Relaxed surfaces of PuB2O6 (C2/c)

Miller indices refer to the conventional cell with roughly a = 12.4 Å, b = 4.2 Å, c = 10.4 Å, beta = 122.2°. A slab's termination, or an adsorbate's site, needn't be the most stable one. Unless it was free, the lattice is the bulk crystal's, which may come from another functional.

A (001) slab (8 B, 24 O and 4 Pu atoms, net moment 8 μB), relaxed in r2SCAN+rVV10:
36
Lattice="4.1559 0 0 -2.0779 6.2398 0 0 0 31.6066" pbc="T T F"
O -0.962 3.953 7.624
O 2.912 1.473 9.23
O 1.078 5.288 9.214
B 3.611 0.288 9.282
O 0.835 0.393 9.352
B 1.539 1.575 9.38
Pu -0.953 4.056 9.353
O 1.082 2.808 9.52
O -0.965 4.161 11.091
O 3.036 0.474 11.913
O 0.987 1.802 13.471
O 1.241 4.224 13.546
B 0.535 3.042 13.604
Pu 3.022 0.564 13.652
B 2.614 4.324 13.707
O -0.837 3.143 13.771
O -1.09 5.565 13.83
O 3.032 0.653 15.39
O 1.124 3.164 16.216
O 0.837 0.675 17.836
O -0.988 4.492 17.777
B -0.536 5.733 17.9
B 3.621 0.775 18.003
Pu 1.134 3.254 17.955
O 3.169 2.015 18.136
O 0.837 5.833 18.06
O 1.12 3.343 19.694
O -1.113 5.896 20.515
O 3.074 1.01 22.087
B 2.617 2.242 22.227
O -0.835 3.424 22.255
B 0.545 3.529 22.324
Pu -1.125 6.001 22.254
O 1.244 2.344 22.376
O 1 4.769 22.393
O -1.116 6.104 23.982

A (001) slab (12 B, 36 O and 6 Pu atoms, net moment 12 μB), relaxed in r2SCAN+rVV10 with the first 20 atoms held:
54
Lattice="4.1559 0 0 -2.0779 6.2398 0 0 0 40.2001" pbc="T T F"
O 3.023 0.646 15.393
O 1.132 3.171 16.214
O 0.847 0.688 17.839
O -0.977 4.505 17.767
B -0.526 5.746 17.898
B 3.63 0.788 18.006
Pu 1.144 3.267 17.952
O 3.179 2.028 18.136
O 0.847 5.846 18.064
O 1.132 3.362 19.69
O -1.132 5.887 20.51
O 3.055 0.981 22.064
O -0.847 3.404 22.136
B 2.604 2.222 22.194
Pu -1.144 5.983 22.248
B 0.526 3.504 22.303
O 1.231 2.322 22.361
O 0.977 4.744 22.433
O -1.132 6.078 23.987
O 3.21 2.364 24.807
O -0.967 3.944 7.625
O 2.908 1.466 9.228
O 1.075 5.281 9.211
B 3.606 0.281 9.28
O 0.831 0.387 9.349
B 1.535 1.568 9.378
Pu -0.957 4.049 9.353
O 1.078 2.801 9.519
O -0.97 4.156 11.091
O 3.028 0.472 11.915
O 0.979 1.799 13.473
O 1.233 4.221 13.546
B 0.528 3.039 13.605
Pu 3.014 0.56 13.654
B 2.606 4.321 13.707
O -0.845 3.14 13.772
O -1.098 5.563 13.828
O 1.098 3.687 26.372
O 0.845 6.11 26.428
Pu 3.22 2.45 26.546
B 1.55 4.928 26.493
B -0.528 6.21 26.596
O 1.099 1.211 26.727
O -1.233 5.029 26.655
O 3.205 2.538 28.286
O 0.97 5.093 29.109
O 1 0.209 30.682
B 0.543 1.442 30.822
Pu 0.957 5.201 30.847
O 1.247 2.623 30.851
B 2.627 2.729 30.92
O 3.326 1.544 30.972
O -1.075 3.969 30.989
O 0.967 5.306 32.576
